Relaxed crystal structures

W3SiN6 (P-3m1), relaxed in r2SCAN:
{"group": "P-3m1", "cell": {"a": 2.897, "c": 27.77}, "sites": [["W", "2d", "1/3", "2/3", 0.0703], ["W", "2d", "1/3", "2/3", 0.1723], ["W", "2d", "1/3", "2/3", 0.3133], ["Si", "2c", 0, 0, 0.4205], ["N", "2c", 0, 0, 0.0253], ["N", "2c", 0, 0, 0.1218], ["N", "2c", 0, 0, 0.2174], ["N", "2c", 0, 0, 0.2682], ["N", "2c", 0, 0, 0.3581], ["N", "2d", "1/3", "2/3", 0.5618]]}

W3SiN6 (P63/mcm), relaxed in r2SCAN:
{"group": "P6_3/mcm", "cell": {"a": 4.986, "c": 9.727}, "sites": [["W", "6g", 0.6467, 0, 0.25], ["Si", "2b", 0, 0, 0], ["N", "12k", 0.2975, 0, 0.1234]]}

W3SiN6 (P31m), relaxed in r2SCAN:
{"group": "P31m", "cell": {"a": 4.999, "c": 29.811}, "sites": [["N", "1a", 0, 0, 0], ["N", "2b", "1/3", "2/3", 0.0003], ["Si", "3c", 0.333, 0, 0.0168], ["N", "3c", 0.331, 0, 0.0751], ["W", "3c", 0.6624, 0, 0.1174], ["N", "3c", 0.3234, 0, 0.1598], ["W", "1a", 0, 0, 0.2014], ["N", "3c", 0.6761, 0, 0.243], ["W", "3c", 0.3381, 0, 0.2851], ["N", "3c", 0.6699, 0, 0.3274], ["N", "3c", 0.6699, 0, 0.3746], ["W", "3c", 0.3381, 0, 0.4169], ["N", "3c", 0.676, 0, 0.459], ["W", "1a", 0, 0, 0.5007], ["N", "3c", 0.3226, 0, 0.5421], ["W", "3c", 0.6573, 0, 0.5848], ["N", "3c", 0.3226, 0, 0.6274], ["W", "1a", 0, 0, 0.6688], ["N", "3c", 0.6765, 0, 0.7106], ["W", "3c", 0.3376, 0, 0.7529], ["N", "3c", 0.6689, 0, 0.7953], ["Si", "3c", 0.667, 0, 0.8535], ["N", "1a", 0, 0, 0.8703], ["N", "2b", "1/3", "2/3", 0.87]]}

W3SiN6 (P-6m2), relaxed in r2SCAN:
{"group": "P-6m2", "cell": {"a": 5.788, "c": 30.86}, "sites": [["W", "3j", 0.824, 0.176, 0], ["W", "1c", "1/3", "2/3", 0], ["N", "6n", 0.1613, 0.8387, 0.0404], ["N", "2i", "2/3", "1/3", 0.0399], ["W", "2g", 0, 0, 0.0804], ["N", "6n", 0.8393, 0.1607, 0.1212], ["N", "2h", "1/3", "2/3", 0.1216], ["W", "6n", 0.1759, 0.8241, 0.1614], ["W", "2i", "2/3", "1/3", 0.1615], ["N", "6n", 0.8376, 0.1624, 0.2021], ["N", "2h", "1/3", "2/3", 0.2014], ["W", "2g", 0, 0, 0.2409], ["N", "6n", 0.1592, 0.8408, 0.2827], ["N", "2i", "2/3", "1/3", 0.2877], ["W", "6n", 0.8303, 0.1697, 0.3237], ["W", "2h", "1/3", "2/3", 0.3209], ["N", "6n", 0.1692, 0.8308, 0.3634], ["N", "2i", "2/3", "1/3", 0.3658], ["Si", "6n", 0.1674, 0.8326, 0.4199], ["Si", "2i", "2/3", "1/3", 0.4217], ["N", "2g", 0, 0, 0.4352], ["N", "6n", 0.4993, 0.5007, 0.4368]]}

WN2 (P63/mmc), relaxed in r2SCAN:
{"group": "P6_3/mmc", "cell": {"a": 2.983, "c": 9.324}, "sites": [["W", "2c", "1/3", "2/3", 0.25], ["N", "4f", "1/3", "2/3", 0.6319]]}

W3SiN6 (P-31m), relaxed in r2SCAN:
{"group": "P-31m", "cell": {"a": 5.001, "c": 30.442}, "sites": [["W", "2c", "1/3", "2/3", 0], ["N", "6k", 0.3237, 0, 0.0356], ["W", "2e", 0, 0, 0.0739], ["N", "6k", 0.676, 0, 0.1153], ["W", "6k", 0.3425, 0, 0.1568], ["N", "6k", 0.6774, 0, 0.1987], ["W", "2e", 0, 0, 0.239], ["N", "6k", 0.3233, 0, 0.2801], ["W", "6k", 0.6623, 0, 0.3215], ["N", "6k", 0.3311, 0, 0.3629], ["Si", "6k", 0.333, 0, 0.4199], ["N", "2e", 0, 0, 0.4364], ["N", "4h", "1/3", "2/3", 0.4361]]}

W3SiN6 (P3), relaxed in r2SCAN:
{"group": "P3", "cell": {"a": 4.998, "c": 29.821}, "sites": [["N", "1a", 0, 0, 0], ["N", "1b", "1/3", "2/3", 0.0003], ["N", "1c", "2/3", "1/3", 0.0003], ["Si", "3d", 0.333, 0, 0.0169], ["N", "3d", 0.331, 0, 0.075], ["W", "3d", 0.6624, 0, 0.1174], ["N", "3d", 0.3234, 0, 0.1597], ["W", "1a", 0, 0, 0.2014], ["N", "3d", 0.6761, 0, 0.2429], ["W", "3d", 0.3381, 0, 0.285], ["N", "3d", 0.6699, 0, 0.3273], ["N", "3d", 0.6699, 0, 0.3745], ["W", "3d", 0.3381, 0, 0.4168], ["N", "3d", 0.6762, 0.0001, 0.4589], ["W", "1a", 0, 0, 0.5004], ["N", "3d", 0.3222, -0.003, 0.5421], ["W", "3d", 0.6667, 0.0046, 0.5847], ["N", "3d", 0.6585, 0.6696, 0.6274], ["W", "1b", "1/3", "2/3", 0.669], ["N", "3d", 0.0098, 0.6665, 0.7106], ["W", "3d", 0.6709, 0.6667, 0.753], ["N", "3d", 0.0023, 0.6666, 0.7953], ["Si", "3d", 0.6663, -0.0004, 0.8535], ["N", "1a", 0, 0, 0.87], ["N", "1b", "1/3", "2/3", 0.8704], ["N", "1c", "2/3", "1/3", 0.87]]}

W3SiN6 (Cm), relaxed in r2SCAN:
{"group": "Cm", "cell": {"a": 5, "b": 8.66, "c": 29.107, "beta": 93.28}, "sites": [["N", "2a", 0, 0, 0], ["N", "4b", 0.0001, 0.3333, 0.0003], ["Si", "2a", 0.3387, 0, 0.0172], ["Si", "4b", 0.8393, 0.1665, 0.0172], ["N", "2a", 0.3567, 0, 0.0769], ["N", "4b", 0.8601, 0.1655, 0.0769], ["W", "2a", 0.7026, 0, 0.1204], ["W", "4b", 0.7089, 0.3312, 0.1204], ["N", "2a", 0.378, 0, 0.1638], ["N", "4b", 0.8929, 0.1617, 0.1638], ["W", "2a", 0.0689, 0, 0.2066], ["N", "2a", 0.7592, 0, 0.2492], ["N", "4b", 0.745, 0.338, 0.2492], ["W", "2a", 0.4355, 0, 0.2924], ["W", "4b", 0.9284, 0.169, 0.2924], ["N", "2a", 0.7818, 0, 0.3357], ["N", "4b", 0.777, 0.3349, 0.3357], ["N", "2a", 0.7979, 0, 0.3842], ["N", "4b", 0.7931, 0.3349, 0.3842], ["W", "2a", 0.4806, 0, 0.4276], ["W", "4b", 0.9735, 0.1691, 0.4276], ["N", "2a", 0.833, 0, 0.4707], ["N", "4b", 0.8189, 0.338, 0.4707], ["W", "2a", 0.1712, 0, 0.5135], ["N", "2a", 0.5079, 0, 0.556], ["N", "4b", 0.0241, 0.1613, 0.556], ["W", "2a", 0.8573, 0, 0.5998], ["W", "4b", 0.8713, 0.3286, 0.5997], ["N", "2a", 0.5371, 0, 0.6435], ["N", "4b", 0.0533, 0.1613, 0.6435], ["W", "2a", 0.2288, 0, 0.686], ["N", "2a", 0.9195, 0, 0.7288], ["N", "4b", 0.9047, 0.3382, 0.7288], ["W", "2a", 0.595, 0, 0.7722], ["W", "4b", 0.0886, 0.1688, 0.7722], ["N", "2a", 0.9408, 0, 0.8157], ["N", "4b", 0.9375, 0.3345, 0.8157], ["Si", "2a", 0.9588, 0, 0.8754], ["Si", "4b", 0.9583, 0.3335, 0.8754], ["N", "2a", 0.2976, 0, 0.8926], ["N", "4b", 0.2975, 0.3333, 0.8923]]}

W3SiN6 (P-62m), relaxed in r2SCAN:
{"group": "P-62m", "cell": {"a": 4.991, "c": 30.576}, "sites": [["W", "2c", "1/3", "2/3", 0], ["N", "6i", 0.3389, 0, 0.0395], ["W", "2e", 0, 0, 0.0704], ["N", "6i", 0.6823, 0, 0.1176], ["W", "6i", 0.3454, 0, 0.1581], ["N", "6i", 0.6763, 0, 0.1999], ["W", "2e", 0, 0, 0.2388], ["N", "6i", 0.3224, 0, 0.2808], ["W", "6i", 0.6619, 0, 0.3219], ["N", "6i", 0.3311, 0, 0.3632], ["Si", "6i", 0.3329, 0, 0.4199], ["N", "2e", 0, 0, 0.4364], ["N", "4h", "1/3", "2/3", 0.4361]]}

W3SiN6 (P21), relaxed in r2SCAN:
{"group": "P2_1", "cell": {"a": 5.77, "b": 5.019, "c": 7.46, "beta": 90.98}, "sites": [["W", "2a", 0.0922, 0, 0.1643], ["W", "2a", 0.1277, 0.6317, 0.5025], ["W", "2a", 0.3776, 0.138, 0.5128], ["Si", "2a", 0.3975, 0.7872, 0.9078], ["N", "2a", 0.1215, 0.3013, 0.6788], ["N", "2a", 0.1264, 0.6785, 0.9796], ["N", "2a", 0.1296, 0.2973, 0.3358], ["N", "2a", 0.3599, 0.8123, 0.34], ["N", "2a", 0.3829, 0.0847, 0.0208], ["N", "2a", 0.3871, 0.8013, 0.6728]]}
